Relaxed structures from a DFT study of C on O's site next to N on O's site in HfO2 (P21/c)

They can include metastable forms and reference structures, such as a clean host or a free molecule. Learned potentials proposed many of the starting structures, and made any amorphous part.

A periodic cell (CHf48NO94, charge +3), relaxed in r2SCAN:
144
Lattice="-4.2421 10.3633 -5.2226 4.2421 10.3633 5.2226 11.0983 -5.1817 -5.2226" pbc="T T T"
Hf 7.72 7.633 -9.028
O 6.366 6.482 -7.848
O 6.603 3.919 -7.695
O 6.704 9.104 -7.745
C 9.159 6.003 -6.977
O 3.388 6.918 -7.022
O 8.435 1.893 -6.925
Hf 5.066 8.047 -6.757
N 9.142 4.854 -6.72
Hf -0.008 8 -6.749
Hf 7.301 0.228 -6.303
Hf 2.197 5.397 -6.326
Hf 2.192 10.587 -6.322
Hf 7.32 10.57 -6.313
Hf 6.924 5.32 -6.181
O 9.06 -0.797 -6.084
O -1.176 9.54 -6.05
O 3.933 9.539 -6.059
O 3.956 4.343 -6.036
O 9.001 9.376 -6.012
O 10.88 1.33 -5.357
O 5.747 11.703 -5.353
O 10.839 -3.836 -5.318
O 5.732 1.347 -5.32
O 0.626 6.524 -5.335
O 5.613 6.548 -5.287
O 10.875 6.577 -5.288
O 0.629 11.689 -5.327
O 10.844 11.702 -5.326
O 11.121 3.877 -5.166
O 6.178 3.843 -5.065
O 1.137 9.039 -5.131
O 6.233 9.023 -5.12
O 8.039 6.051 -4.58
O 8.036 0.852 -4.391
O 2.887 6.019 -4.386
O -2.186 11.238 -4.363
O 2.945 11.226 -4.419
O 8.058 11.211 -4.427
Hf 9.76 -0.188 -4.154
Hf -0.441 10.148 -4.163
Hf 4.559 4.952 -4.052
Hf 9.771 10.138 -4.124
Hf 4.664 10.152 -4.136
Hf 9.772 15.311 -4.136
Hf 9.812 5.057 -4.035
Hf 6.87 2.362 -3.669
Hf 11.974 2.371 -3.708
Hf 1.775 7.584 -3.719
Hf 6.864 7.575 -3.671
Hf 12.018 7.582 -3.676
Hf 1.802 12.737 -3.713
Hf 6.859 12.73 -3.722
Hf 11.985 12.745 -3.701
O 8.634 -1.74 -3.451
O 8.589 3.518 -3.516
O -1.561 8.529 -3.532
O 3.451 3.433 -3.394
O 3.502 8.627 -3.439
O 8.596 8.622 -3.41
O 3.506 13.816 -3.424
O 8.593 13.789 -3.445
O -1.649 13.77 -3.33
O 5.295 1.252 -2.709
O 10.405 1.267 -2.742
O 5.297 6.427 -2.699
O 10.419 6.442 -2.688
O 0.185 6.455 -2.719
O 0.23 11.646 -2.721
O 5.291 11.608 -2.726
O 10.425 11.601 -2.708
O 5.311 16.805 -2.717
O 5.813 -1.254 -2.511
O 0.684 3.946 -2.514
O 5.77 3.912 -2.477
O 10.913 3.947 -2.506
O 0.696 9.127 -2.515
O 5.804 9.087 -2.5
O 10.908 9.102 -2.498
O 0.717 14.326 -2.489
O 5.815 14.288 -2.509
O 2.469 1.732 -1.773
O 12.723 1.707 -1.819
O 7.621 1.751 -1.811
O 2.496 6.911 -1.803
O 7.64 6.86 -1.84
O 12.718 6.935 -1.776
O 2.499 12.11 -1.777
O 7.582 12.069 -1.813
O 2.497 17.313 -1.775
Hf -0.824 7.892 -1.621
Hf -0.894 2.814 -1.544
Hf 4.212 2.781 -1.499
Hf 9.346 2.815 -1.531
Hf 4.222 7.975 -1.515
Hf 9.33 8.002 -1.504
Hf 9.268 13.109 -1.537
Hf 4.241 13.175 -1.522
Hf -0.724 13.262 -1.498
Hf 1.319 0.206 -1.082
Hf 1.357 5.392 -1.097
Hf 6.435 5.382 -1.074
Hf 11.571 5.403 -1.052
Hf 1.356 10.593 -1.085
Hf 6.414 10.563 -1.074
Hf 1.363 15.807 -1.065
O 3.04 4.291 -0.771
O 8.17 4.316 -0.823
O 13.29 4.318 -0.793
O 3.027 9.483 -0.808
O 8.147 9.491 -0.804
O 3.072 14.708 -0.82
O 4.849 6.499 -0.096
O 10 6.529 -0.095
O 4.844 11.684 -0.104
O 0.245 3.845 0.078
O 5.353 3.839 0.132
O 10.478 3.85 0.099
O 5.344 9.016 0.113
O 10.484 9.05 0.104
O 0.283 14.249 0.115
O 5.376 14.197 0.097
O 0.253 19.394 0.134
O 2.051 6.024 0.828
O 7.18 6.049 0.813
O 12.316 6.044 0.841
O 2.027 11.184 0.84
O 7.167 11.228 0.814
O 2.043 16.374 0.87
Hf 3.787 4.973 1.1
Hf 8.906 4.972 1.087
Hf 3.776 10.139 1.101
Hf 8.891 10.148 1.092
Hf 3.808 15.327 1.067
Hf 6.006 7.559 1.528
Hf 11.113 7.567 1.523
Hf 5.976 12.719 1.529
O 2.583 8.629 1.793
O 7.731 8.634 1.799
O 2.648 13.787 1.768
O 4.431 6.443 2.509
O 4.411 11.615 2.513
O 4.905 9.109 2.73
Hf 3.347 7.975 3.695

A periodic cell (CHf48NO94, charge +2, net moment 1 μB), relaxed in r2SCAN:
144
Lattice="-4.2421 10.3633 -5.2226 4.2421 10.3633 5.2226 11.0983 -5.1817 -5.2226" pbc="T T T"
Hf 7.703 7.603 -9.003
O 6.27 6.468 -7.897
O 6.601 3.912 -7.722
O 6.699 9.085 -7.729
O 3.375 6.921 -7.02
O 8.436 1.877 -6.936
C 9.04 6.057 -6.911
Hf 5.04 2.755 -6.757
Hf -0.014 8.002 -6.743
Hf 5.064 8.035 -6.747
N 9.168 4.862 -6.615
Hf 7.306 0.228 -6.309
Hf 6.995 5.337 -6.257
Hf 2.198 5.398 -6.32
Hf 2.19 10.59 -6.321
Hf 7.322 10.564 -6.309
O 9.061 -0.805 -6.081
O 3.927 9.533 -6.054
O 3.95 4.338 -6.043
O 9.003 9.376 -6.015
O -1.177 9.538 -6.042
O 10.869 1.338 -5.351
O 5.747 11.702 -5.352
O 10.841 -3.842 -5.327
O 5.732 1.338 -5.327
O 0.625 6.524 -5.331
O 5.641 6.552 -5.299
O 10.902 6.571 -5.279
O 0.627 11.693 -5.334
O 10.843 11.697 -5.33
O 6.199 3.833 -5.084
O 1.131 9.04 -5.123
O 6.229 9.029 -5.112
O 8.01 6.03 -4.48
O 8.034 0.844 -4.396
O 2.903 6.023 -4.392
O -2.193 11.229 -4.358
O 2.949 11.229 -4.423
O 8.057 11.208 -4.424
Hf 9.76 -0.195 -4.151
Hf 4.596 4.956 -4.081
Hf 9.793 5.057 -4.07
Hf 4.664 10.149 -4.133
Hf 9.774 10.129 -4.13
Hf -0.441 10.156 -4.138
Hf 9.758 15.308 -4.144
Hf 6.874 2.368 -3.688
Hf 11.97 2.374 -3.707
Hf 1.771 7.577 -3.713
Hf 6.864 7.563 -3.676
Hf 12.017 7.576 -3.681
Hf 1.804 12.737 -3.714
Hf 6.86 12.727 -3.721
Hf 11.985 12.744 -3.701
O 8.613 3.482 -3.524
O -1.574 8.552 -3.513
O 8.624 -1.737 -3.447
O 3.463 3.442 -3.403
O 3.5 8.626 -3.435
O 8.596 8.623 -3.409
O 3.511 13.818 -3.421
O 8.587 13.788 -3.447
O -1.659 13.759 -3.34
O 5.298 1.255 -2.716
O 10.41 1.252 -2.736
O 5.295 6.427 -2.701
O 10.41 6.437 -2.698
O 0.174 6.468 -2.712
O 0.276 11.633 -2.736
O 5.294 11.611 -2.726
O 10.424 11.599 -2.715
O 5.304 16.804 -2.718
O 5.806 -1.253 -2.507
O 0.683 3.95 -2.507
O 5.782 3.916 -2.486
O 10.908 3.943 -2.506
O 0.715 9.116 -2.513
O 5.797 9.095 -2.494
O 10.911 9.1 -2.499
O 0.708 14.308 -2.497
O 5.818 14.289 -2.507
O 2.476 1.735 -1.775
O 12.723 1.708 -1.81
O 7.618 1.751 -1.812
O 2.498 6.906 -1.801
O 7.618 6.891 -1.805
O 12.717 6.931 -1.778
O 2.516 12.108 -1.774
O 7.588 12.073 -1.809
O 2.492 17.307 -1.772
Hf -0.845 7.955 -1.597
Hf -0.892 2.811 -1.542
Hf 4.216 2.791 -1.507
Hf 9.344 2.811 -1.537
Hf 4.224 7.976 -1.515
Hf 9.327 8.002 -1.506
Hf -0.752 13.214 -1.513
Hf 4.242 13.177 -1.518
Hf 1.323 0.205 -1.081
Hf 1.342 5.403 -1.092
Hf 6.434 5.387 -1.076
Hf 11.559 5.4 -1.065
Hf 1.354 10.591 -1.086
Hf 6.419 10.566 -1.076
Hf 1.351 15.789 -1.07
O 3.034 4.294 -0.775
O 8.171 4.321 -0.83
O 13.282 4.318 -0.807
O 3.037 9.485 -0.808
O 8.153 9.5 -0.804
O 3.071 14.709 -0.817
O 4.847 6.498 -0.094
O 9.991 6.527 -0.1
O 4.855 11.688 -0.103
O 0.243 3.835 0.093
O 5.352 3.84 0.125
O 10.475 3.848 0.1
O 0.081 9.049 0.082
O 5.352 9.014 0.115
O 10.483 9.045 0.105
O 0.279 14.238 0.112
O 5.374 14.203 0.105
O 0.248 19.39 0.123
O 2.046 6.02 0.831
O 7.175 6.039 0.821
O 12.3 6.04 0.833
O 2.05 11.193 0.84
O 7.17 11.228 0.819
O 2.042 16.377 0.864
Hf 3.778 4.96 1.1
Hf 8.908 4.971 1.087
Hf 3.782 10.138 1.099
Hf 8.894 10.149 1.092
Hf 3.803 15.336 1.077
Hf 6.004 7.552 1.53
Hf 11.111 7.565 1.523
Hf 5.986 12.726 1.53
O 2.593 8.622 1.791
O 7.729 8.632 1.801
O 2.648 13.792 1.772
O 4.429 6.434 2.508
O 4.42 11.617 2.511
O 4.91 9.107 2.73
Hf 3.347 7.974 3.694

A periodic cell (CHf48NO94, charge +1), relaxed in r2SCAN:
144
Lattice="-4.2421 10.3633 -5.2226 4.2421 10.3633 5.2226 11.0983 -5.1817 -5.2226" pbc="T T T"
Hf 7.726 7.573 -8.994
O 6.263 6.462 -7.911
O 6.617 3.91 -7.724
O 6.703 9.081 -7.723
O 8.443 1.842 -6.972
N 8.879 6.245 -7.02
O 3.383 6.916 -7.021
Hf 5.059 2.769 -6.751
C 9.343 5.061 -6.799
Hf -0.02 8.007 -6.74
Hf 5.082 8.021 -6.745
Hf 7.32 0.236 -6.316
Hf 7.111 5.34 -6.274
Hf 2.202 5.397 -6.316
Hf 2.187 10.585 -6.314
Hf 7.32 10.563 -6.31
O 9.062 -0.818 -6.071
O 3.928 9.522 -6.051
O 3.946 4.328 -6.044
O 8.995 9.373 -6.015
O -1.182 9.524 -6.036
O 10.843 -3.847 -5.334
O 5.736 1.332 -5.332
O 10.861 1.372 -5.348
O 0.627 6.525 -5.335
O 5.688 6.546 -5.307
O 10.875 6.568 -5.272
O 0.63 11.702 -5.336
O 5.749 11.7 -5.346
O 10.837 11.693 -5.338
O 6.219 3.825 -5.087
O 11.179 3.893 -5.12
O 1.119 9.046 -5.122
O 6.233 9.029 -5.108
O -2.166 11.267 -4.452
O 8.041 0.848 -4.401
O 2.924 6.023 -4.408
O 8.023 6.006 -4.423
O 2.952 11.229 -4.421
O 8.06 11.21 -4.425
Hf 9.77 -0.198 -4.151
Hf 4.624 4.959 -4.102
Hf 4.665 10.144 -4.134
Hf 9.773 10.121 -4.135
Hf -0.451 10.174 -4.102
Hf 9.769 15.313 -4.138
Hf 9.779 5.047 -4.035
Hf 6.876 2.367 -3.69
Hf 11.959 2.375 -3.708
Hf 1.766 7.571 -3.717
Hf 6.868 7.553 -3.68
Hf 12.014 7.574 -3.687
Hf 1.804 12.742 -3.716
Hf 6.867 12.728 -3.712
Hf 11.969 12.731 -3.706
O 8.618 3.463 -3.485
O -1.611 8.586 -3.511
O 8.624 -1.731 -3.44
O 3.474 3.451 -3.414
O 3.512 8.618 -3.442
O 8.6 8.62 -3.407
O -1.666 13.794 -3.354
O 3.508 13.825 -3.418
O 8.593 13.796 -3.441
O 10.41 1.248 -2.728
O 5.301 1.254 -2.72
O 5.304 6.427 -2.706
O 10.417 6.442 -2.682
O 0.165 6.482 -2.718
O 5.298 11.612 -2.726
O 10.412 11.598 -2.724
O 0.277 11.666 -2.745
O 5.309 16.804 -2.716
O 5.804 -1.255 -2.505
O 5.789 3.917 -2.485
O 10.907 3.939 -2.485
O 0.682 3.954 -2.505
O 0.792 9.085 -2.539
O 5.802 9.097 -2.495
O 10.914 9.103 -2.498
O 0.691 14.308 -2.497
O 5.814 14.287 -2.501
O 2.49 1.728 -1.811
O 7.616 1.744 -1.802
O 12.726 1.702 -1.816
O 2.514 6.887 -1.816
O 7.62 6.899 -1.793
O 12.727 6.924 -1.783
O 2.51 12.099 -1.778
O 7.599 12.076 -1.809
O 2.49 17.3 -1.782
Hf -0.887 8.086 -1.596
Hf -0.885 2.812 -1.54
Hf 4.212 2.804 -1.512
Hf 9.338 2.807 -1.523
Hf 4.216 7.986 -1.522
Hf 9.332 8.005 -1.501
Hf -0.786 13.191 -1.533
Hf 4.228 13.176 -1.515
Hf 1.333 0.211 -1.1
Hf 1.316 5.43 -1.097
Hf 6.434 5.393 -1.077
Hf 11.564 5.403 -1.058
Hf 1.298 10.584 -1.1
Hf 6.422 10.571 -1.082
Hf 1.342 15.782 -1.08
O 3.023 4.297 -0.781
O 8.171 4.323 -0.822
O 13.278 4.313 -0.802
O 3.016 9.48 -0.808
O 8.155 9.502 -0.805
O 3.064 14.707 -0.816
O 4.853 6.509 -0.101
O 9.992 6.528 -0.094
O 4.858 11.693 -0.11
O 0.248 3.832 0.103
O 10.475 3.849 0.112
O 5.35 3.851 0.123
O 5.348 9.024 0.109
O 10.482 9.041 0.109
O 0.271 14.231 0.107
O 5.366 14.212 0.108
O 0.246 19.39 0.116
O 2.049 6.045 0.817
O 7.176 6.043 0.822
O 12.305 6.045 0.833
O 2.046 11.207 0.823
O 7.176 11.234 0.808
O 2.043 16.388 0.845
Hf 3.77 4.965 1.09
Hf 8.91 4.975 1.093
Hf 3.768 10.143 1.084
Hf 8.898 10.151 1.09
Hf 3.8 15.349 1.088
Hf 6 7.557 1.525
Hf 11.117 7.568 1.529
Hf 5.993 12.734 1.52
O 2.579 8.637 1.796
O 7.725 8.64 1.8
O 2.64 13.805 1.778
O 4.426 6.439 2.499
O 4.422 11.623 2.498
O 4.904 9.105 2.717
Hf 3.344 7.979 3.689
